Relaxed surfaces of CdIn (P63/mmc)

Miller indices refer to the conventional cell with roughly a = 4.5 Å, c = 5.6 Å. A slab's termination, or an adsorbate's site, needn't be the most stable one. Unless it was free, the lattice is the bulk crystal's, which may come from another functional.

A (10-11) slab (20 Cd and 20 In atoms), relaxed in r2SCAN+rVV10:
40
Lattice="4.577 0 0 0 13.7995 0 0 0 30.6022" pbc="T T F"
In 0 6.647 7.926
In 2.289 4.415 7.987
Cd 0 2.391 8.572
Cd 0 12.604 8.825
In 2.289 0.644 8.972
In 0 9.337 9.479
Cd 2.289 6.785 10.018
Cd 2.289 11.387 10.1
Cd 0 4.614 10.379
In 0 2.017 11.775
Cd 2.289 0.025 11.858
Cd 0 7.014 11.976
In 2.289 9.135 11.967
In 0 11.856 12.297
In 2.289 4.773 12.374
Cd 2.289 2.158 13.829
Cd 0 9.134 13.888
In 2.289 13.259 14.838
In 0 6.411 14.935
Cd 2.289 4.657 15.301
Cd 0 11.556 15.301
In 0 2.903 15.667
In 2.289 9.854 15.764
Cd 0 0.179 16.715
Cd 2.289 7.155 16.773
In 2.289 4.54 18.229
In 0 11.257 18.305
In 2.289 0.179 18.635
Cd 0 2.299 18.626
Cd 2.289 9.289 18.745
In 0 7.296 18.827
Cd 0 4.699 20.223
Cd 2.289 11.726 20.503
Cd 2.289 2.528 20.585
In 0 13.776 21.123
In 2.289 8.669 21.63
Cd 0 10.509 21.777
Cd 0 6.922 22.03
In 2.289 4.899 22.616
In 0 2.666 22.676

A (10-11) slab (10 Cd and 10 In atoms), relaxed in r2SCAN+rVV10 with the first 8 atoms held:
20
Lattice="4.577 0 0 2.2885 6.8997 0 0 0 29.2504" pbc="T T F"
Cd 4.577 0.068 12.327
In 2.289 4.294 13.679
Cd 4.577 2.379 13.949
In 2.289 0.465 14.22
Cd 4.577 4.691 15.571
In 4.577 2.017 16.923
Cd 2.289 0.102 17.194
In 2.289 5.087 17.464
In 2.289 4.476 7.163
Cd 4.577 6.198 7.242
In 4.577 0.372 8.749
Cd 2.289 2.14 8.762
Cd 2.289 4.502 10.465
In 4.577 6.297 10.703
In 4.577 2.748 10.94
Cd 2.289 2.401 18.867
In 4.577 6.479 20.084
Cd 2.289 4.812 20.54
In 4.577 3.172 20.631
Cd 4.577 0.599 21.596

A (10-12) slab (14 Cd and 14 In atoms), relaxed in r2SCAN+rVV10 with the first 12 atoms held:
28
Lattice="4.577 0 0 0 9.7336 0 0 0 30.0957" pbc="T T F"
Cd 0 3.277 11.79
Cd 2.289 8.144 11.79
In 0 0.305 12.173
In 2.289 3.02 13.706
Cd 2.289 0.048 14.09
Cd 0 4.915 14.09
In 2.289 6.81 14.473
In 0 9.525 16.006
Cd 2.289 1.687 16.389
Cd 0 6.553 16.389
In 0 3.582 16.773
In 2.289 6.297 18.306
In 0 4.46 7.672
Cd 2.289 6.292 8.028
Cd 2.289 2.687 8.089
Cd 0 7.841 8.655
In 2.289 9.512 9.195
Cd 0 1.598 9.416
In 2.289 4.606 10.522
In 0 6.411 11.455
Cd 2.289 3.372 18.703
Cd 0 8.252 18.728
In 2.289 0.376 19.034
In 0 3.038 20.579
In 0 6.432 21.076
Cd 0 0.283 21.215
Cd 2.289 4.738 21.304
In 2.289 8.231 21.74

A (10-10) slab (16 Cd and 16 In atoms), relaxed in r2SCAN+rVV10 with the first 12 atoms held:
32
Lattice="5.6475 0 0 0 9.1541 0 0 0 30.2353" pbc="T T F"
In 1.412 0 12.475
In 1.412 4.577 12.475
In 4.236 2.289 13.796
In 4.236 6.866 13.796
Cd 0 0 15.118
Cd 2.824 0 15.118
Cd 0 4.577 15.118
Cd 2.824 4.577 15.118
In 1.412 2.289 16.439
In 1.412 6.866 16.439
In 4.236 0 17.76
In 4.236 4.577 17.76
In 4.236 6.86 7.818
In 1.412 2.281 8.463
Cd 1.412 5.289 8.682
Cd 1.412 8.427 8.683
In 4.236 0.143 9.689
In 4.236 4.434 9.7
Cd 2.834 6.867 11.106
Cd 5.638 6.867 11.106
Cd 2.825 2.287 11.201
Cd 5.646 2.287 11.201
Cd 0.001 6.867 19.035
Cd 2.823 6.867 19.035
Cd 0.01 2.288 19.129
Cd 2.814 2.288 19.129
In 1.412 4.72 20.536
In 1.412 9.011 20.546
Cd 4.236 0.727 21.553
Cd 4.236 3.865 21.553
In 4.236 6.874 21.772
In 1.412 2.294 22.418

A (11-20) slab (14 Cd and 14 In atoms), relaxed in r2SCAN+rVV10 with the first 16 atoms held:
28
Lattice="5.6475 0 0 0 7.9277 0 0 0 30.3997" pbc="T T F"
Cd 0 0 11.767
Cd 2.824 0 11.767
In 4.236 2.643 11.767
In 1.412 5.285 11.767
In 1.412 1.321 14.056
Cd 0 3.964 14.056
Cd 2.824 3.964 14.056
In 4.236 6.606 14.056
Cd 0 0 16.344
Cd 2.824 0 16.344
In 4.236 2.643 16.344
In 1.412 5.285 16.344
In 1.412 1.321 18.633
Cd 0 3.964 18.633
Cd 2.824 3.964 18.633
In 4.236 6.606 18.633
In 4.236 1.524 8.184
Cd 1.412 6.468 8.516
In 4.237 6.654 9.3
In 1.413 1.355 9.382
Cd 2.83 3.992 9.414
Cd 5.643 3.992 9.416
In 4.236 2.609 21.018
Cd 0.006 7.9 20.986
Cd 2.819 7.9 20.984
In 1.413 5.238 21.099
Cd 4.236 5.424 21.883
In 1.413 2.44 22.215

A (21-31) slab (16 Cd and 16 In atoms), relaxed in r2SCAN+rVV10 with the first 11 atoms held:
32
Lattice="7.2694 0 0 0.0647 9.7333 0 0 0 26.2061" pbc="T T F"
In 1.85 1.369 11.534
Cd 2.258 8.129 11.655
In 2.603 5.155 11.776
Cd 4.387 0.019 12.379
In 6.237 4.617 12.982
Cd 6.581 1.643 13.103
In 6.99 8.403 13.224
Cd 1.506 3.267 13.827
In 3.355 7.864 14.431
Cd 3.699 4.891 14.551
In 4.043 1.917 14.672
Cd 0.728 1.745 8.432
In 3.226 0.168 8.472
In 2.623 6.67 8.653
In 0.509 4.546 8.752
Cd 0.448 8.844 9.3
Cd 3.081 3.109 9.516
In 4.977 8.009 10.032
In 5.625 1.68 10.111
Cd 5.105 4.931 10.07
Cd 0.059 6.446 10.975
Cd 5.847 6.624 15.261
In 0.66 1.196 15.778
In 0.964 5.178 15.991
Cd 0.854 8.112 16.27
Cd 3.234 9.694 16.874
Cd 3.259 6.653 17.282
Cd 5.469 1.575 17.39
In 3.285 3.552 17.54
Cd 0.468 3.115 18.032
In 5.713 8.355 17.963
In 5.784 5.289 18.222
